Relaxed structures: Fm-3m Pt(111) on P63/mmc MoTe2(0001)

12 cells of Pt(111) on 7 of MoTe2(0001), with [1-21] along [5-4-10]; the film is strained by −2.7% and −2.7% in the plane and +3.8% along its normal. The learned potential PET-MAD placed the film on the substrate, for up to three pairs of terminations. DFT then relaxed up to 6 Å on each side of the interface, with the rest of the substrate held and the rest of the film rigid, and the same atoms of each slab alone.

The interface (Mo28Pt72Te56), relaxed in r2SCAN+rVV10:
156
Lattice="-1.7729 9.2123 0 -7.0916 -6.1415 0 0 0 53.76" pbc="T T F"
Te -7.097 -2.047 7.298
Te -3.551 -2.047 7.298
Te -5.324 1.024 7.298
Te -1.778 1.024 7.298
Te -7.097 4.094 7.298
Te -3.551 4.094 7.298
Te -1.778 7.165 7.298
Mo -7.099 -4.094 9.087
Mo -5.326 -1.023 9.087
Mo -1.78 -1.023 9.087
Mo -7.099 2.048 9.087
Mo -3.553 2.048 9.087
Mo -5.326 5.119 9.087
Mo -1.78 5.119 9.087
Te -7.098 -2.047 10.881
Te -3.552 -2.047 10.881
Te -5.325 1.023 10.881
Te -1.779 1.023 10.881
Te -7.098 4.094 10.881
Te -3.552 4.094 10.881
Te -1.779 7.165 10.881
Te -7.092 -4.094 14.359
Te -5.319 -1.024 14.359
Te -1.773 -1.024 14.359
Te -7.092 2.047 14.359
Te -3.546 2.047 14.359
Te -5.319 5.118 14.359
Te -1.773 5.118 14.359
Mo -7.092 -2.047 16.154
Mo -3.546 -2.047 16.154
Mo -5.319 1.024 16.154
Mo -1.773 1.024 16.154
Mo -7.092 4.094 16.154
Mo -3.546 4.094 16.154
Mo -1.773 7.165 16.154
Te -7.092 -4.094 17.95
Te -5.319 -1.024 17.95
Te -1.773 -1.024 17.95
Te -7.092 2.047 17.95
Te -3.546 2.047 17.95
Te -5.319 5.118 17.95
Te -1.773 5.118 17.95
Te -7.092 -2.047 21.479
Te -3.546 -2.047 21.479
Te -5.319 1.024 21.479
Te -1.773 1.024 21.479
Te -7.092 4.094 21.479
Te -3.546 4.094 21.479
Te -1.773 7.165 21.479
Mo -7.092 -4.094 23.274
Mo -5.319 -1.024 23.274
Mo -1.773 -1.024 23.274
Mo -7.092 2.047 23.274
Mo -3.546 2.047 23.274
Mo -5.319 5.118 23.274
Mo -1.773 5.118 23.274
Te -7.092 -2.047 25.07
Te -3.546 -2.047 25.07
Te -5.319 1.024 25.07
Te -1.773 1.024 25.07
Te -7.092 4.094 25.07
Te -3.546 4.094 25.07
Te -1.773 7.165 25.07
Te -7.082 -4.158 28.54
Te -1.78 -1.047 28.54
Te -7.086 2.036 28.546
Te -3.52 2.026 28.544
Te -5.308 5.082 28.544
Te -1.79 5.075 28.548
Te -5.285 -1.067 28.55
Mo -7.086 -2.115 30.305
Mo -5.294 1.012 30.316
Mo -1.791 7.145 30.318
Mo -3.495 -2.113 30.358
Mo -1.77 0.981 30.35
Mo -3.579 4.047 30.362
Mo -7.069 4.094 30.356
Te -5.32 -1.04 32.032
Te -1.74 5.07 32.048
Te -7.105 1.99 32.065
Te -7.069 -4.127 32.152
Te -1.768 -1.065 32.192
Te -3.542 2.015 32.177
Te -5.312 5.089 32.214
Pt -6.522 -3.267 34.648
Pt -5.602 -0.709 34.562
Pt -7.362 1.392 34.579
Pt -1.22 4.964 34.572
Pt -2.94 -0.188 34.673
Pt -0.292 0.354 34.715
Pt -4.697 1.877 34.671
Pt -2.094 2.39 34.688
Pt -2.972 7.019 34.67
Pt -3.847 -2.759 34.788
Pt -6.488 3.924 34.84
Pt -3.868 4.447 34.846
Pt -7.1 -0.159 36.876
Pt -5.356 -2.213 37.034
Pt -4.441 0.321 37.007
Pt -0.921 3.438 37.008
Pt -1.76 8.038 37.035
Pt -6.225 -4.756 37.12
Pt -2.663 -1.698 37.104
Pt -1.786 0.862 37.078
Pt -6.201 2.376 37.087
Pt -3.564 2.899 37.129
Pt -2.66 5.493 37.071
Pt -5.334 4.961 37.209
Pt -6.783 -1.696 39.348
Pt -4.131 -1.191 39.405
Pt -1.452 -0.679 39.407
Pt -5.899 0.835 39.363
Pt -3.24 1.356 39.406
Pt -0.573 1.889 39.406
Pt -7.661 2.892 39.42
Pt -2.335 3.931 39.411
Pt -1.444 6.483 39.361
Pt -5.01 -3.742 39.456
Pt -5.005 3.398 39.462
Pt -4.104 5.979 39.453
Pt -6.436 -3.255 41.745
Pt -3.776 -2.743 41.745
Pt -5.549 -0.696 41.745
Pt -2.89 -0.184 41.745
Pt -0.23 0.328 41.745
Pt -7.322 1.351 41.745
Pt -4.662 1.863 41.745
Pt -2.003 2.375 41.745
Pt -6.436 3.91 41.745
Pt -3.776 4.422 41.745
Pt -1.117 4.934 41.745
Pt -2.89 6.981 41.745
Pt -6.136 -4.79 44.087
Pt -5.249 -2.231 44.087
Pt -2.59 -1.719 44.087
Pt -7.022 -0.183 44.087
Pt -4.363 0.328 44.087
Pt -1.704 0.84 44.087
Pt -6.136 2.376 44.087
Pt -3.476 2.887 44.087
Pt -0.817 3.399 44.087
Pt -5.249 4.934 44.087
Pt -2.59 5.446 44.087
Pt -1.704 8.005 44.087
Pt -4.955 -3.763 46.472
Pt -6.728 -1.716 46.472
Pt -4.069 -1.204 46.472
Pt -1.409 -0.692 46.472
Pt -5.841 0.843 46.472
Pt -3.182 1.355 46.472
Pt -0.523 1.867 46.472
Pt -7.614 2.891 46.472
Pt -4.955 3.402 46.472
Pt -2.296 3.914 46.472
Pt -4.069 5.961 46.472
Pt -1.409 6.473 46.472

The strained slab of Fm-3m Pt(111) alone (Pt72), relaxed in r2SCAN+rVV10:
72
Lattice="-1.7729 9.2123 0 -7.0916 -6.1415 0 0 0 25.6" pbc="T T F"
Pt -6.551 -3.212 6.942
Pt -3.892 -2.7 6.942
Pt -5.665 -0.653 6.942
Pt -3.005 -0.142 6.942
Pt -0.346 0.37 6.942
Pt -7.438 1.394 6.942
Pt -4.778 1.906 6.942
Pt -2.119 2.417 6.942
Pt -6.551 3.953 6.942
Pt -3.892 4.465 6.942
Pt -1.232 4.976 6.942
Pt -3.005 7.024 6.942
Pt -6.273 -4.741 9.302
Pt -5.386 -2.182 9.302
Pt -2.727 -1.67 9.302
Pt -7.159 -0.135 9.302
Pt -4.5 0.377 9.302
Pt -1.841 0.889 9.302
Pt -6.273 2.424 9.302
Pt -3.614 2.936 9.302
Pt -0.954 3.448 9.302
Pt -5.386 4.983 9.302
Pt -2.727 5.495 9.302
Pt -1.841 8.054 9.302
Pt -5.048 -3.731 11.637
Pt -6.821 -1.684 11.637
Pt -4.162 -1.172 11.637
Pt -1.503 -0.66 11.637
Pt -5.935 0.875 11.637
Pt -3.275 1.387 11.637
Pt -0.616 1.899 11.637
Pt -7.708 2.922 11.637
Pt -5.048 3.434 11.637
Pt -2.389 3.946 11.637
Pt -4.162 5.993 11.637
Pt -1.503 6.505 11.637
Pt -6.487 -3.23 13.965
Pt -3.828 -2.719 13.965
Pt -5.601 -0.671 13.965
Pt -2.941 -0.16 13.965
Pt -0.282 0.352 13.965
Pt -7.373 1.376 13.965
Pt -4.714 1.888 13.965
Pt -2.055 2.399 13.965
Pt -6.487 3.935 13.965
Pt -3.828 4.447 13.965
Pt -1.168 4.958 13.965
Pt -2.941 7.006 13.965
Pt -6.187 -4.765 16.307
Pt -5.301 -2.206 16.307
Pt -2.642 -1.694 16.307
Pt -7.074 -0.159 16.307
Pt -4.414 0.353 16.307
Pt -1.755 0.865 16.307
Pt -6.187 2.4 16.307
Pt -3.528 2.912 16.307
Pt -0.869 3.424 16.307
Pt -5.301 4.959 16.307
Pt -2.642 5.471 16.307
Pt -1.755 8.03 16.307
Pt -5.006 -3.738 18.692
Pt -6.779 -1.691 18.692
Pt -4.12 -1.179 18.692
Pt -1.461 -0.668 18.692
Pt -5.893 0.868 18.692
Pt -3.234 1.38 18.692
Pt -0.574 1.891 18.692
Pt -7.666 2.915 18.692
Pt -5.006 3.427 18.692
Pt -2.347 3.939 18.692
Pt -4.12 5.986 18.692
Pt -1.461 6.498 18.692
